Relaxed structures: amorphous Si50Al25Y25 oxynitride with 35% N

A learned potential made each cell by melting and quenching, and DFT then relaxed it at 0 K.

A cell of the glass, with its volume free (Al10N20O38Si19Y10), relaxed in r2SCAN+rVV10:
97
Lattice="10.6914 0 0 0 10.6914 0 0 0 10.6914" pbc="T T T"
Si 3.825 6.715 0.04
O 4.908 0.001 0.092
Al 5.716 4.154 0.136
Si 5.62 9.216 0.15
O 9.099 8.85 0.478
Al 1.564 1.553 0.773
O 5.21 2.731 0.982
O 1.472 3.338 1.101
Al 4.173 1.23 1.173
O 10.502 1.339 1.335
O 6.701 4.954 1.322
Si 8.345 5.342 1.307
O 0.898 7.816 1.524
Al 2.063 6.489 1.719
N 3.894 6.765 1.746
Si 8.159 8.453 1.747
N 6.476 9.008 1.693
O 8.777 3.761 1.921
Y 0.559 9.763 2.028
O 2.592 0.736 2.063
Si 9.596 2.302 2.316
N 8.187 6.789 2.332
O 5.163 0.841 2.742
Y 6.638 2.885 2.706
Si 1.486 3.656 2.719
N 8.274 1.332 2.828
N 1.321 5.316 2.931
Y 5.62 6.792 3.02
N 8.997 9.204 3.082
Al 5.979 10.061 3.25
O 2.88 3.093 3.325
N 0.108 2.817 3.469
Si 8.563 0.001 3.815
O 5.846 4.724 3.812
Al 8.866 7.476 3.951
O 4.897 8.997 4.113
O 1.393 9.334 4.077
Y 3.478 1.351 4.193
O 10.47 7.085 4.287
Si 0.774 5.85 4.426
N 7.178 10.369 4.815
O 9.703 0.453 4.874
O 5.529 2.457 4.861
O 8.525 3.243 4.974
Si 10.15 3.261 5.002
Si 5.215 4.041 5.127
O 0.045 4.736 5.345
N 7.597 7.491 5.269
Al 0.462 10.403 5.276
N 2.011 6.606 5.36
N 4.777 6.771 5.433
Si 1.662 8.266 5.403
O 3.661 4.36 5.459
O 1.873 0.65 5.704
Si 4.649 8.468 5.662
Si 3.413 5.896 6.032
Si 7.321 9.034 6.006
Y 7.362 1.86 6.103
N 3.092 8.947 6.148
O 0.009 2.399 6.288
Al 6.44 6.401 6.263
N 0.37 8.908 6.285
O 6.103 4.512 6.437
O 4.205 0.742 6.624
Si 2.885 10.53 6.708
N 5.826 8.898 6.847
O 8.528 9.322 7.191
Si 10.015 8.481 7.494
O 3.556 5.764 7.64
Si 10.405 2.55 7.885
O 9.764 6.943 7.923
N 8.755 2.946 7.976
N 6.458 6.349 8.111
O 6.637 1.426 8.192
Al 5.1 4.978 8.221
O 2.365 10.629 8.265
O 10.611 1.014 8.541
O 4.326 3.371 8.502
Y 8.478 5.285 8.55
O 0.7 3.567 8.62
Al 5.867 8.019 8.556
Y 4.462 1.286 8.782
N 10.618 9.156 8.934
Si 7.614 2.415 9.103
Si 0.925 10.486 9.068
O 6.796 3.799 9.482
O 6.761 9.238 9.599
Y 8.641 10.309 9.581
Y 2.462 4.097 9.685
N 4.681 8.023 10.03
O 4.623 5.308 10.096
Y 0.057 7.193 10.248
O 8.087 1.545 10.352
O 3.043 1.881 10.443
N 2.171 6.217 10.487
N 9.122 5.677 10.576
O 1.247 10.631 10.632

A cell of the glass, with its volume free (Al10N22O39Si21Y10), relaxed in r2SCAN+rVV10:
102
Lattice="10.7179 0 0 0 10.7179 0 0 0 10.7179" pbc="T T T"
N 3.811 0.049 0.015
Si 2.599 9.56 0.108
O 8.776 1.211 0.169
O 3.525 8.27 0.459
O 0.987 6.707 0.645
Y 3.949 2.221 0.657
O 5.983 7.514 0.729
O 8.38 9.33 0.725
Y 8.023 3.649 0.856
N 3.18 4.362 0.975
O 1.517 1.706 1.062
Y 5.331 5.435 1.286
O 1.483 9.81 1.265
Si 8.612 0.05 1.362
O 5.874 3.061 1.375
Y 8.326 7.304 1.446
O 10.066 3.669 1.74
Y 5.549 9.435 1.95
Si 1.017 0.448 2.031
O 7.154 0.4 2.16
N 10.02 0.373 2.336
O 7.34 5.277 2.285
Si 0.967 6.864 2.258
Si 2.678 4.559 2.523
O 4.561 1.042 2.66
Al 6.25 1.936 2.74
N 10.242 7.546 2.848
N 1.189 5.223 2.915
O 2.281 7.56 2.944
O 7.938 2.593 3.047
Si 10.576 4.224 3.205
N 4.034 5.569 3.249
O 7.172 8.167 3.222
Al 9.306 1.576 3.533
N 3.081 3.16 3.475
N 1.8 0.491 3.552
Si 3.229 1.394 3.657
N 4.509 8.804 3.702
Si 3.667 7.357 3.78
N 10.413 2.904 4.23
Si 4.322 4.103 4.217
O 9.677 5.348 4.188
N 5.695 3.051 4.282
Y 7.633 4.392 4.383
Si 10.021 7.004 4.445
O 9.002 0.374 4.849
Si 7.193 7.798 4.8
Y 0.192 9.936 4.858
O 6.317 6.283 5.025
N 3.782 1.208 5.272
O 0.675 7.487 5.272
N 8.785 7.652 5.378
O 6.297 0.68 5.531
N 3.667 7.196 5.541
Si 5.311 1.963 5.571
O 4.29 4.663 5.723
Y 4.539 9.584 5.796
Si 10.207 2.577 5.872
O 0.435 1.224 6.013
Si 4.937 6.132 6.013
O 6.507 8.666 6.004
Al 7.938 0.812 6.231
N 8.434 2.667 6.206
Al 1.988 6.722 6.192
Al 2.205 1.363 6.261
O 1.636 5.085 6.448
O 2.188 10.432 6.902
O 5.352 2.724 7.017
N 10.498 3.494 7.291
N 2.481 2.747 7.381
O 5.441 6.032 7.515
O 0.072 9.294 7.519
Si 1.36 4.042 7.635
Y 8.394 8.567 7.589
Si 8.832 3.512 7.671
N 8.147 0.008 7.819
O 8.226 5.02 7.838
O 2.118 7.359 7.784
Si 4.028 2.505 8.01
O 4.236 0.859 8.209
Si 1.139 10.46 8.209
Si 0.935 8.13 8.491
O 0.596 1.075 8.866
Al 5.278 4.975 8.859
O 10.439 7.191 8.925
O 5.104 9.126 8.947
O 8.482 2.74 9.078
O 7.567 7.282 9.105
Al 7.872 1.002 9.282
N 4.211 3.552 9.308
N 1.256 4.57 9.314
Si 7.991 5.759 9.322
N 1.658 9.361 9.404
Si 4.894 10.683 9.434
O 4.247 6.107 9.832
O 6.228 0.782 9.905
O 6.663 4.92 9.949
Al 2.936 4.828 10.008
Al 0.104 5.898 10.081
Al 4.825 7.788 10.086
Y 0.132 2.523 10.321
N 9.121 5.426 10.526

A cell of the glass, with its volume free (Al10N20O38Si19Y10), relaxed in r2SCAN+rVV10:
97
Lattice="10.6937 0 0 0 10.6937 0 0 0 10.6937" pbc="T T T"
Si 6.225 10.425 0.017
O 0.582 0.091 0.164
O 8.731 7.034 0.203
Si 3.876 0.159 0.394
N 0.715 2.856 0.643
N 7.398 4.519 0.714
N 7.369 9.32 0.739
N 5.358 0.842 0.928
O 10.41 5.439 0.862
Y 3.899 7.868 0.901
O 1.668 7.273 1.087
Y 5.308 2.968 1.224
Al 10.444 7.356 1.346
O 2.914 9.953 1.429
N 10.111 9.212 1.979
Al 1.147 10.248 1.98
Si 8.363 9.494 2.171
Si 0.454 2.651 2.347
O 9.487 2.646 2.378
Al 7.602 4.307 2.544
O 3.912 6.565 2.63
O 1.007 1.153 2.672
O 5.826 4.683 2.725
O 3.998 2.61 2.769
N 8.065 0.223 2.936
O 7.054 2.653 2.985
O 7.812 8.345 3.226
Si 8.437 1.765 3.313
N 1.194 3.814 3.317
Y 1.71 5.987 3.274
N 10.477 7.062 3.361
Si 4.848 5.626 3.563
Si 10.63 8.737 3.635
O 1.477 9.363 3.579
Al 2.828 3.238 3.872
O 8.569 4.76 3.967
O 5.99 6.461 4.386
O 4.959 8.898 4.504
N 3.833 4.728 4.582
Y 8.491 6.856 4.742
Y 5.537 2.83 4.834
Y 7.067 10.023 4.808
Y 3.545 10.602 4.764
O 5.49 0.757 4.908
N 8.866 2 4.948
O 9.779 9.378 4.888
O 3.178 2.135 5.203
Al 9.357 3.727 5.342
Si 5.479 7.646 5.421
O 1.905 6.282 5.604
O 6.927 8.113 6.03
Y 9.925 0.484 6.164
Al 3.502 5.627 6.182
O 10.118 6.754 6.346
O 1.516 0.427 6.422
O 8.564 4.861 6.588
N 4.496 7.047 6.608
Si 0.977 7.123 6.618
O 1.312 8.665 6.559
N 0.079 3.625 6.739
O 7.985 10.43 6.941
N 5.964 3.544 6.992
O 3.701 9.806 7.019
Y 2.195 2.53 7.123
Si 2.129 9.874 7.263
Al 10.188 5.306 7.471
Al 7.545 3.92 7.688
N 3.363 4.589 7.706
O 8.631 2.528 8.094
Si 4.737 3.494 8.101
O 0.992 6.477 8.133
O 3.975 2.1 8.281
Si 10.179 2.974 8.283
Y 5.075 8.281 8.308
Si 8.035 10.071 8.495
N 0.676 1.9 8.789
O 1.683 9.805 8.817
O 9.665 10.124 8.803
O 7.477 8.538 8.898
O 7.495 5.173 9.017
N 10.116 4.451 9.273
Si 3.396 5.244 9.289
O 7.095 0.327 9.42
O 3.372 6.981 9.442
Si 0.285 9.685 9.647
N 4.904 4.418 9.765
Al 1.534 6.887 9.905
O 0.211 8.142 10.085
N 2.043 5.075 10.241
Si 6.344 5.302 10.233
N 4.721 9.605 10.189
Si 1.237 1.599 10.335
Al 8.841 5.22 10.469
N 5.979 6.959 10.451
Si 7.398 7.902 10.496
O 2.83 1.309 10.564
Si 0.601 4.374 10.605

A cell of the glass, with its volume free (Al9N21O39Si21Y10), relaxed in r2SCAN+rVV10:
100
Lattice="10.6241 0 0 0 10.6241 0 0 0 10.6241" pbc="T T T"
N 1.214 0.4 0.035
Si 7.529 1.566 0.277
Si 9.007 6.183 0.554
Y 5.537 9.185 0.626
O 3.198 2.064 0.7
O 3.88 5.951 0.657
Si 0.564 4.221 0.776
Si 10.347 0.342 0.859
Y 2.023 7.051 1.059
O 6.618 4.544 1.388
N 9.788 4.91 1.386
O 3.124 9.106 1.428
N 10.308 9.49 1.761
N 7.113 1.845 1.89
N 8.627 7.104 1.886
O 10.071 1.477 2.042
O 1.617 4.068 1.964
Al 3.862 1.792 2.29
Si 8.832 8.719 2.252
N 7.342 9.47 2.269
Si 6.536 3.306 2.517
O 4.841 0.225 2.649
O 5.056 8.135 2.707
N 4.886 3.216 2.872
Y 4.746 5.626 2.882
Al 9.684 5.979 2.975
Al 6.733 0.411 3.096
O 2.978 6.744 3.09
Al 3.725 9.309 3.147
O 0.585 6.763 3.177
Si 0.216 9.511 3.44
Al 1.425 3.188 3.472
Si 9.68 1.509 3.648
Al 6.548 8.287 3.586
N 2.684 1.898 3.73
N 1.786 9.016 3.828
O 9.428 8.642 3.884
N 7.266 3.904 4.029
O 6.64 6.547 3.968
O 10.332 2.945 4.056
Si 1.84 7.302 4.124
N 8.074 1.252 4.293
N 10.565 0.264 4.401
Al 4.153 2.922 4.615
O 9.084 5.674 4.64
O 1.455 4.482 4.673
Si 7.443 5.424 4.832
N 6.625 9.466 4.968
O 3.943 9.554 5.052
Si 7.405 2.583 5.171
N 4.127 4.724 5.174
Y 2.009 0.272 5.387
N 5.768 2.33 5.606
Si 2.596 5.182 5.64
N 2.166 6.808 5.694
Y 8.679 10.009 5.713
Y 10.304 4.25 5.998
Si 5.305 9.378 6.026
N 3.295 2.026 6.38
O 8.437 2.994 6.405
O 7.02 5.508 6.418
Si 4.88 1.53 6.787
O 5.24 7.975 6.904
O 0.584 2.275 6.963
O 9.15 8.188 6.991
O 1.136 9.311 6.958
O 2.098 4.368 7.075
N 5.166 10.566 7.24
Y 5.188 4.365 7.256
Si 2.108 2.729 7.358
Y 2.982 7.895 7.625
Si 10.591 8.464 7.722
O 8.598 0.354 7.809
O 0.7 6.979 7.981
Y 6.986 7.238 8.207
O 5.194 2.244 8.257
O 10.065 4.677 8.288
O 3.694 6.022 8.415
Y 9.351 2.398 8.534
O 2.399 2.321 8.891
Al 5.178 0.619 9.006
Si 0.216 5.868 9.066
O 10.181 9.283 9.071
Si 8.735 10.041 9.168
N 5.673 4.86 9.375
O 7.545 8.972 9.394
Si 4.572 6.056 9.805
O 5.387 7.5 9.824
O 2.215 8.173 9.78
O 4.009 10.264 9.81
N 7.747 2.986 9.995
O 7.853 5.775 10.106
O 10.023 6.859 10.094
O 1.25 5.259 10.223
O 6.34 0.577 10.304
N 8.962 0.582 10.449
Si 1.914 1.909 10.386
Si 6.929 4.403 10.362
O 0.507 2.853 10.502
Al 2.51 9.731 10.513

A cell of the glass, with its volume free (Al11N21O40Si20Y10), relaxed in r2SCAN+rVV10:
102
Lattice="10.9044 0 0 0 10.9044 0 0 0 10.9044" pbc="T T T"
Y 4.877 10.673 0.09
O 10.282 9.225 0.191
N 0.642 0.808 0.492
N 7.881 7.132 0.614
Si 2.363 1.18 0.74
N 5.244 8.269 0.811
O 9.958 4.668 0.909
Al 9.285 8.178 1.063
Si 7.93 0.151 1.307
Si 3.887 3.664 1.339
O 3.637 5.288 1.296
N 2.398 2.794 1.403
Si 0.152 5.781 1.439
Al 3.785 7.085 1.435
Si 6.796 8.088 1.436
O 2.196 8.068 1.539
N 3.18 0.026 1.684
O 6.39 0.435 1.726
O 7.958 9.38 1.713
Si 10.729 0.812 1.963
Y 8.136 5.497 2.009
O 10.121 6.974 2.065
N 9.071 0.912 2.292
Al 2.132 9.667 2.401
N 1.094 5.066 2.606
O 0.114 2.315 2.68
Si 1.427 3.39 2.677
O 0.446 10.394 2.739
O 4.596 3.365 2.854
O 6.605 7.492 2.959
O 4.096 7.038 3.256
O 8.785 3.76 3.62
Al 9.36 2.09 3.804
Y 6.22 0.353 3.972
Y 1.972 6.764 4.036
Si 5.345 7.816 4.026
O 2.309 9.125 4.104
N 2.184 3.019 4.168
Si 3.917 2.888 4.32
O 8.595 6.198 4.315
N 5.032 9.424 4.411
O 10.881 7.538 4.703
N 4.456 1.351 4.838
O 8.12 1.339 4.865
Si 8.376 4.638 4.949
Al 3.428 10.444 4.883
O 1.844 0.524 5.022
Y 0.206 9.85 4.973
O 10.592 2.039 5.175
Si 1.348 2.048 5.312
O 6.918 4.269 5.397
O 5.836 7.106 5.408
Si 9.747 6.681 5.465
O 4.129 3.873 5.655
O 2.206 6.041 5.973
O 9.262 10.194 6.107
N 9.595 4.925 6.157
Si 8.159 0.469 6.301
N 6.551 0.049 6.503
Al 5.002 1.024 6.654
Y 5.58 5.331 6.678
O 3.859 10.451 6.713
N 1.566 2.508 6.95
Y 5.495 8.906 6.857
O 1.159 9.739 6.872
N 9.421 7.359 6.964
Al 3.174 3.393 7.165
Y 10.326 3.049 7.401
O 4.065 7.29 7.38
Si 2.701 6.44 7.453
O 8.694 1.426 7.554
Si 9.063 5.864 7.672
N 4.209 2.087 7.927
Y 2.335 0.329 8.126
O 3.431 4.967 8.06
N 7.477 5.72 8.07
Y 10.787 8.755 8.083
N 1.393 6.912 8.45
O 6.023 3.781 8.66
N 10.094 5.156 8.9
O 10.398 10.874 9.067
O 5.314 8.951 9.181
Al 8.964 1.02 9.289
Si 5.07 2.561 9.361
Si 6.775 5.041 9.417
Si 0.736 5.688 9.387
O 9.648 2.591 9.579
N 1.612 9.525 9.739
O 5.896 1.298 9.885
O 1.718 4.523 9.883
O 5.678 6.156 9.865
Al 3.442 5.079 10.103
Si 4.978 7.643 10.081
O 3.067 1.028 10.174
Al 9.339 4.121 10.268
N 3.441 6.987 10.363
Si 0.334 10.354 10.412
Al 1.903 7.92 10.509
O 8.225 0.246 10.646
N 4.441 3.549 10.633
O 7.652 4.458 10.676
O 0.612 6.558 10.893

A cell of the glass, with its volume free (Al10N22O39Si21Y10), relaxed in r2SCAN+rVV10:
102
Lattice="10.8324 0 0 0 10.8324 0 0 0 10.8324" pbc="T T T"
O 7.629 0.4 0.021
Si 8.493 3.604 0.102
O 8.297 8.098 0.08
Si 5.64 2.856 0.22
O 0.468 5.091 0.355
O 4.385 3.819 0.586
O 2.009 7.328 0.739
O 5.682 9.515 0.707
O 7.06 3.424 0.835
Al 8.076 6.538 0.93
Si 5.179 7.992 0.878
O 5.453 1.444 0.979
Y 3.594 0.26 1.077
N 9.793 0.329 1.38
O 9.605 3.257 1.352
O 6.365 6.949 1.408
Y 7.875 9.746 1.492
O 1.754 10.244 1.604
Al 10.385 4.928 1.899
O 3.364 5.561 2.039
Si 2.67 7.083 2.177
N 4.072 8.101 2.237
Si 9.779 1.853 2.279
Al 3.819 3.78 2.418
N 9.068 6.08 2.408
Si 0.472 10.784 2.355
O 3.274 2.064 2.526
N 0.492 1.608 2.826
O 5.436 3.822 3.119
N 4.493 10.778 3.235
Y 6.391 1.69 3.427
O 0.382 4.455 3.373
Y 5.654 5.935 3.404
O 8.698 2.132 3.475
N 1.701 7.059 3.548
O 7.22 10.251 3.515
O 0.281 9.613 3.579
Si 4.264 9.169 3.696
Al 1.338 2.761 3.931
Si 3.619 1.194 3.955
O 2.764 3.965 4.039
Si 8.679 6.326 4.044
O 8.152 7.91 4.044
Si 1.35 8.566 4.314
O 7.38 5.423 4.537
Al 2.553 5.693 4.604
N 5.502 8.341 4.6
Si 7.097 9.037 4.614
O 2.201 1.286 4.711
N 2.893 9.197 4.678
O 4.725 1.946 4.891
Si 0.039 4.684 5.048
Al 9.129 2.229 5.338
N 4.244 5.927 5.271
N 9.726 5.885 5.337
N 0.002 3.006 5.352
O 7.399 1.542 5.463
O 1.352 5.335 5.844
Si 4.991 7.282 6.02
O 0.983 8.358 5.954
O 9.531 0.637 6.21
Y 4.367 3.63 6.234
N 7.467 9.576 6.185
Si 7.913 0.334 6.471
Y 0.912 1.12 6.492
Al 2.666 8.976 6.474
N 6.476 6.999 6.737
Y 7.943 5.403 6.873
O 2.843 2.343 7.157
O 8.847 3.068 7.16
O 6.346 3.82 7.23
N 4.021 8.044 7.249
Y 0.247 6.765 7.393
Si 7.262 8.328 7.442
O 2.264 10.378 7.456
O 7.311 0.854 7.913
N 8.748 7.686 7.974
Al 7.276 2.632 8.202
Si 10.058 3.175 8.408
N 0.549 2.141 8.47
N 10.301 4.861 8.462
Si 2.257 2.452 8.713
N 6.304 8.963 8.69
Si 4.745 8.366 8.776
O 2.043 6.882 8.906
O 2.672 3.938 9.123
Si 2.521 10.518 9.082
O 3.935 9.684 9.436
O 9.497 9.947 9.442
O 5.964 2.52 9.488
Si 9.19 8.345 9.483
Y 5.946 0.155 9.61
N 8.893 2.54 9.645
N 2.922 1.191 9.699
N 10.494 7.308 9.837
O 1.397 9.638 9.787
Si 10.241 5.622 9.985
Al 1.318 7.96 10.103
O 4.618 7.363 10.24
Al 9.266 0.631 10.296
Y 2.939 5.483 10.401
N 8.663 5.245 10.602
